Relaxed structures from a DFT study of S at the Σ9 (114)[1-10] symmetric tilt grain boundary in bcc Mo

They can include metastable forms and reference structures, such as a clean host or a free molecule. Learned potentials proposed many of the starting structures, and made any amorphous part.

A slab (144 Mo and 1 S atoms), relaxed in r2SCAN with the first 20 atoms held:
145
Lattice="8.9117 0 0 0 9.4523 0 0 0 38.85" pbc="T T F"
Mo 3.34 0.533 18.124
Mo 7.796 0.533 18.124
Mo 1.112 5.259 18.124
Mo 5.568 5.259 18.124
Mo 3.34 3.082 18.81
Mo 7.796 3.082 18.81
Mo 1.112 7.808 18.81
Mo 5.568 7.808 18.81
Mo 1.112 3.729 20.151
Mo 5.568 3.729 20.151
Mo 3.34 8.455 20.151
Mo 7.796 8.455 20.151
Mo 1.112 1.107 20.379
Mo 5.568 1.107 20.379
Mo 3.34 5.833 20.379
Mo 7.796 5.833 20.379
Mo 3.34 3.213 21.536
Mo 7.796 3.213 21.536
Mo 1.112 7.939 21.536
Mo 5.568 7.939 21.536
Mo 1.11 1.048 6.497
Mo 5.566 1.048 6.497
Mo 3.338 5.774 6.497
Mo 7.794 5.774 6.497
Mo 1.108 3.506 7.136
Mo 5.564 3.506 7.136
Mo 3.336 8.233 7.136
Mo 7.792 8.232 7.136
Mo 3.336 1.494 7.759
Mo 7.792 1.494 7.759
Mo 1.108 6.22 7.759
Mo 5.564 6.22 7.759
Mo 3.338 4.134 8.454
Mo 7.794 4.134 8.454
Mo 1.11 8.861 8.454
Mo 5.566 8.861 8.454
Mo 1.11 2.073 9.287
Mo 5.565 2.073 9.287
Mo 3.338 6.8 9.287
Mo 7.793 6.8 9.287
Mo 1.109 4.681 10.006
Mo 5.565 4.681 10.006
Mo 3.337 9.407 10.006
Mo 7.793 9.407 10.006
Mo 3.338 2.568 10.75
Mo 7.794 2.568 10.75
Mo 1.11 7.294 10.75
Mo 5.566 7.294 10.75
Mo 1.11 0.454 11.474
Mo 5.566 0.454 11.474
Mo 3.338 5.18 11.474
Mo 7.794 5.18 11.474
Mo 1.11 3.087 12.248
Mo 5.566 3.087 12.248
Mo 3.338 7.814 12.248
Mo 7.794 7.814 12.248
Mo 3.338 0.989 12.961
Mo 7.794 0.989 12.961
Mo 1.11 5.715 12.961
Mo 5.566 5.715 12.961
Mo 3.339 3.627 13.724
Mo 7.794 3.627 13.724
Mo 1.111 8.353 13.724
Mo 5.566 8.353 13.724
Mo 1.111 1.515 14.448
Mo 5.567 1.515 14.448
Mo 3.339 6.242 14.448
Mo 7.795 6.242 14.448
Mo 1.112 4.14 15.204
Mo 5.568 4.14 15.204
Mo 3.34 8.866 15.204
Mo 7.795 8.866 15.204
Mo 3.34 2.018 15.926
Mo 7.796 2.018 15.926
Mo 1.112 6.745 15.926
Mo 5.568 6.745 15.926
Mo 3.341 4.675 16.703
Mo 7.797 4.675 16.703
Mo 1.113 9.401 16.703
Mo 5.569 9.401 16.703
Mo 1.113 2.556 17.425
Mo 5.569 2.555 17.425
Mo 3.341 7.282 17.424
Mo 7.797 7.282 17.424
Mo 3.339 0.65 22.167
Mo 7.795 0.65 22.166
Mo 1.112 5.374 22.164
Mo 5.567 5.374 22.165
Mo 1.112 2.687 22.935
Mo 5.568 2.687 22.932
Mo 3.34 7.413 22.93
Mo 7.796 7.413 22.93
Mo 1.111 0.09 23.626
Mo 5.567 0.088 23.628
Mo 3.34 4.813 23.63
Mo 7.795 4.814 23.629
Mo 3.337 2.159 24.424
Mo 7.795 2.159 24.424
Mo 1.11 6.886 24.425
Mo 5.566 6.884 24.422
Mo 1.11 4.282 25.133
Mo 5.565 4.283 25.131
Mo 3.338 9.01 25.132
Mo 7.793 9.01 25.132
Mo 1.109 1.649 25.892
Mo 5.565 1.653 25.883
Mo 3.336 6.38 25.883
Mo 7.793 6.379 25.883
Mo 3.335 3.762 26.598
Mo 7.794 3.762 26.598
Mo 1.109 8.49 26.585
Mo 5.565 8.49 26.593
Mo 3.335 1.121 27.389
Mo 7.793 1.121 27.389
Mo 1.108 5.847 27.389
Mo 5.564 5.847 27.388
Mo 1.107 3.239 28.116
Mo 5.563 3.24 28.098
Mo 3.334 7.96 28.101
Mo 7.792 7.96 28.101
Mo 5.562 0.631 28.841
Mo 3.339 5.352 28.849
Mo 7.785 5.352 28.849
Mo 1.106 0.614 28.875
Mo 1.107 7.452 29.538
Mo 3.347 2.744 29.578
Mo 7.778 2.744 29.578
Mo 5.562 7.474 29.555
Mo 3.329 0.068 30.385
Mo 7.795 0.067 30.385
Mo 1.107 4.816 30.396
Mo 5.562 4.812 30.403
Mo 1.105 2.211 31.077
Mo 5.562 2.165 31.075
Mo 3.335 6.901 31.083
Mo 7.79 6.902 31.083
Mo 3.36 4.194 31.715
Mo 7.761 4.195 31.716
Mo 5.561 8.978 31.713
Mo 1.105 8.895 31.819
Mo 5.562 6.495 32.347
Mo 3.28 1.678 32.369
Mo 7.843 1.68 32.37
Mo 1.106 6.482 32.359
S 1.105 1.308 33.489

A slab (143 Mo and 1 S atoms), relaxed in r2SCAN with the first 20 atoms held:
144
Lattice="8.9117 0 0 0 9.4523 0 0 0 38.85" pbc="T T F"
Mo 3.34 0.533 18.124
Mo 7.796 0.533 18.124
Mo 1.112 5.259 18.124
Mo 5.568 5.259 18.124
Mo 3.34 3.082 18.81
Mo 7.796 3.082 18.81
Mo 1.112 7.808 18.81
Mo 5.568 7.808 18.81
Mo 1.112 3.729 20.151
Mo 5.568 3.729 20.151
Mo 3.34 8.455 20.151
Mo 7.796 8.455 20.151
Mo 1.112 1.107 20.379
Mo 5.568 1.107 20.379
Mo 3.34 5.833 20.379
Mo 7.796 5.833 20.379
Mo 3.34 3.213 21.536
Mo 7.796 3.213 21.536
Mo 1.112 7.939 21.536
Mo 5.568 7.939 21.536
Mo 1.112 1.05 6.496
Mo 5.567 1.05 6.497
Mo 3.34 5.776 6.497
Mo 7.795 5.776 6.497
Mo 1.11 3.508 7.136
Mo 5.566 3.508 7.136
Mo 3.338 8.235 7.136
Mo 7.794 8.235 7.136
Mo 3.338 1.496 7.759
Mo 7.794 1.496 7.759
Mo 1.11 6.222 7.759
Mo 5.566 6.222 7.759
Mo 3.339 4.136 8.454
Mo 7.795 4.136 8.453
Mo 1.111 8.862 8.454
Mo 5.567 8.862 8.454
Mo 1.111 2.075 9.287
Mo 5.567 2.075 9.287
Mo 3.339 6.801 9.287
Mo 7.795 6.801 9.287
Mo 1.11 4.683 10.005
Mo 5.566 4.683 10.005
Mo 3.338 9.409 10.005
Mo 7.794 9.409 10.005
Mo 3.339 2.57 10.749
Mo 7.795 2.57 10.749
Mo 1.111 7.296 10.749
Mo 5.567 7.296 10.749
Mo 1.111 0.455 11.473
Mo 5.567 0.455 11.473
Mo 3.339 5.181 11.473
Mo 7.795 5.181 11.473
Mo 1.111 3.089 12.247
Mo 5.567 3.089 12.247
Mo 3.339 7.815 12.248
Mo 7.795 7.815 12.247
Mo 3.339 0.99 12.961
Mo 7.795 0.99 12.961
Mo 1.111 5.716 12.961
Mo 5.567 5.716 12.961
Mo 3.339 3.628 13.723
Mo 7.795 3.628 13.724
Mo 1.112 8.354 13.724
Mo 5.567 8.354 13.724
Mo 1.112 1.517 14.447
Mo 5.567 1.517 14.447
Mo 3.34 6.243 14.447
Mo 7.795 6.243 14.447
Mo 1.112 4.141 15.204
Mo 5.568 4.141 15.204
Mo 3.34 8.867 15.204
Mo 7.796 8.867 15.204
Mo 3.341 2.019 15.926
Mo 7.796 2.019 15.926
Mo 1.113 6.746 15.926
Mo 5.569 6.746 15.926
Mo 3.341 4.676 16.702
Mo 7.797 4.676 16.703
Mo 1.113 9.402 16.703
Mo 5.569 9.402 16.703
Mo 1.114 2.556 17.424
Mo 5.569 2.556 17.425
Mo 3.341 7.282 17.423
Mo 7.797 7.282 17.423
Mo 3.34 0.648 22.167
Mo 7.796 0.646 22.167
Mo 1.112 5.373 22.164
Mo 5.568 5.373 22.163
Mo 1.113 2.684 22.932
Mo 5.568 2.683 22.932
Mo 3.34 7.409 22.925
Mo 7.796 7.409 22.929
Mo 1.113 0.082 23.628
Mo 5.566 0.082 23.628
Mo 3.34 4.807 23.64
Mo 7.796 4.808 23.632
Mo 3.338 2.154 24.422
Mo 7.795 2.153 24.421
Mo 1.109 6.879 24.42
Mo 5.567 6.88 24.42
Mo 1.11 4.275 25.13
Mo 5.567 4.275 25.131
Mo 3.338 9.003 25.137
Mo 7.794 9.004 25.133
Mo 1.109 1.646 25.887
Mo 5.567 1.646 25.886
Mo 3.338 6.369 25.872
Mo 7.794 6.372 25.878
Mo 3.338 3.743 26.62
Mo 7.794 3.754 26.6
Mo 1.113 8.481 26.597
Mo 5.562 8.481 26.597
Mo 3.338 1.111 27.39
Mo 7.793 1.118 27.391
Mo 1.113 5.838 27.381
Mo 5.563 5.839 27.381
Mo 1.118 3.227 28.101
Mo 5.557 3.226 28.102
Mo 3.337 7.956 28.105
Mo 7.793 7.951 28.102
Mo 7.792 5.34 28.838
Mo 3.337 5.358 28.839
Mo 1.1 0.629 28.854
Mo 5.572 0.629 28.853
Mo 3.337 2.722 29.593
Mo 7.793 2.745 29.555
Mo 1.111 7.466 29.564
Mo 5.563 7.467 29.565
Mo 3.337 0.036 30.369
Mo 7.792 0.061 30.402
Mo 1.114 4.816 30.385
Mo 5.561 4.815 30.386
Mo 1.057 2.155 31.092
Mo 5.615 2.156 31.093
Mo 3.337 6.887 31.102
Mo 7.792 6.902 31.095
Mo 3.337 4.249 31.65
Mo 7.791 4.195 31.7
Mo 1.085 8.849 31.722
Mo 5.589 8.85 31.721
S 3.335 1.814 32.135
Mo 7.792 1.728 32.344
Mo 1.093 6.429 32.353
Mo 5.584 6.43 32.353

A slab (144 Mo and 1 S atoms), relaxed in r2SCAN with the first 20 atoms held:
145
Lattice="8.9117 0 0 0 9.4523 0 0 0 38.85" pbc="T T F"
Mo 3.34 0.533 18.124
Mo 7.796 0.533 18.124
Mo 1.112 5.259 18.124
Mo 5.568 5.259 18.124
Mo 3.34 3.082 18.81
Mo 7.796 3.082 18.81
Mo 1.112 7.808 18.81
Mo 5.568 7.808 18.81
Mo 1.112 3.729 20.151
Mo 5.568 3.729 20.151
Mo 3.34 8.455 20.151
Mo 7.796 8.455 20.151
Mo 1.112 1.107 20.379
Mo 5.568 1.107 20.379
Mo 3.34 5.833 20.379
Mo 7.796 5.833 20.379
Mo 3.34 3.213 21.536
Mo 7.796 3.213 21.536
Mo 1.112 7.939 21.536
Mo 5.568 7.939 21.536
S 7.795 3.171 5.788
Mo 1.193 1.016 6.482
Mo 5.493 1.017 6.482
Mo 7.797 5.615 6.531
Mo 3.341 5.739 6.498
Mo 1.06 3.543 7.108
Mo 5.619 3.543 7.11
Mo 3.339 8.264 7.121
Mo 7.796 8.283 7.145
Mo 3.34 1.52 7.74
Mo 7.795 1.474 7.763
Mo 1.129 6.227 7.766
Mo 5.551 6.227 7.766
Mo 1.113 8.876 8.448
Mo 5.569 8.876 8.448
Mo 7.796 4.146 8.527
Mo 3.34 4.162 8.466
Mo 1.115 2.076 9.287
Mo 5.566 2.076 9.287
Mo 3.34 6.814 9.282
Mo 7.796 6.824 9.258
Mo 1.12 4.681 10.007
Mo 5.558 4.682 10.007
Mo 3.34 9.409 9.999
Mo 7.796 9.403 10.017
Mo 3.34 2.572 10.745
Mo 1.114 7.3 10.745
Mo 5.567 7.301 10.745
Mo 7.796 2.557 10.758
Mo 1.115 0.454 11.472
Mo 5.565 0.455 11.472
Mo 3.341 5.186 11.474
Mo 7.796 5.181 11.466
Mo 1.113 3.093 12.248
Mo 5.568 3.093 12.247
Mo 3.341 7.816 12.25
Mo 7.796 7.817 12.243
Mo 3.34 0.994 12.958
Mo 7.796 0.996 12.96
Mo 1.112 5.72 12.961
Mo 5.568 5.719 12.961
Mo 3.34 3.63 13.725
Mo 7.796 3.631 13.725
Mo 1.113 8.356 13.724
Mo 5.568 8.356 13.725
Mo 1.113 1.518 14.447
Mo 5.567 1.518 14.447
Mo 3.34 6.246 14.449
Mo 7.796 6.245 14.447
Mo 1.112 4.143 15.205
Mo 5.57 4.142 15.205
Mo 3.341 8.868 15.205
Mo 7.796 8.867 15.205
Mo 3.341 2.02 15.927
Mo 7.797 2.018 15.928
Mo 1.113 6.747 15.925
Mo 5.569 6.746 15.925
Mo 3.341 4.676 16.703
Mo 7.797 4.677 16.703
Mo 1.114 9.402 16.703
Mo 5.568 9.402 16.703
Mo 1.113 2.556 17.424
Mo 5.57 2.556 17.424
Mo 3.341 7.283 17.425
Mo 7.797 7.283 17.423
Mo 3.34 0.646 22.167
Mo 7.796 0.646 22.167
Mo 1.112 5.372 22.167
Mo 5.568 5.373 22.167
Mo 1.113 2.683 22.931
Mo 5.569 2.683 22.931
Mo 3.341 7.409 22.932
Mo 7.796 7.409 22.932
Mo 1.112 0.082 23.63
Mo 5.568 0.082 23.63
Mo 3.34 4.808 23.63
Mo 7.796 4.808 23.63
Mo 3.339 2.153 24.423
Mo 7.794 2.153 24.423
Mo 1.111 6.879 24.423
Mo 5.566 6.879 24.423
Mo 1.111 4.276 25.135
Mo 5.566 4.276 25.135
Mo 3.339 9.002 25.135
Mo 7.794 9.002 25.135
Mo 1.11 1.644 25.885
Mo 5.566 1.644 25.885
Mo 3.338 6.37 25.885
Mo 7.794 6.37 25.885
Mo 3.338 3.753 26.596
Mo 7.794 3.753 26.596
Mo 1.11 8.479 26.596
Mo 5.566 8.479 26.596
Mo 3.338 1.11 27.388
Mo 7.793 1.11 27.388
Mo 1.11 5.836 27.388
Mo 5.566 5.836 27.388
Mo 1.109 3.226 28.104
Mo 5.565 3.226 28.104
Mo 3.337 7.952 28.104
Mo 7.793 7.952 28.104
Mo 1.108 0.613 28.847
Mo 5.564 0.613 28.847
Mo 3.336 5.339 28.847
Mo 7.792 5.339 28.847
Mo 3.337 2.731 29.561
Mo 7.793 2.731 29.561
Mo 1.109 7.457 29.561
Mo 5.565 7.457 29.561
Mo 3.337 0.065 30.401
Mo 7.793 0.065 30.401
Mo 1.109 4.791 30.401
Mo 5.565 4.791 30.401
Mo 1.109 2.151 31.093
Mo 5.565 2.151 31.093
Mo 3.337 6.877 31.093
Mo 7.793 6.877 31.093
Mo 3.336 4.168 31.713
Mo 7.792 4.168 31.713
Mo 1.108 8.894 31.713
Mo 5.564 8.894 31.713
Mo 3.337 1.709 32.356
Mo 7.793 1.709 32.356
Mo 1.109 6.435 32.356
Mo 5.565 6.435 32.356
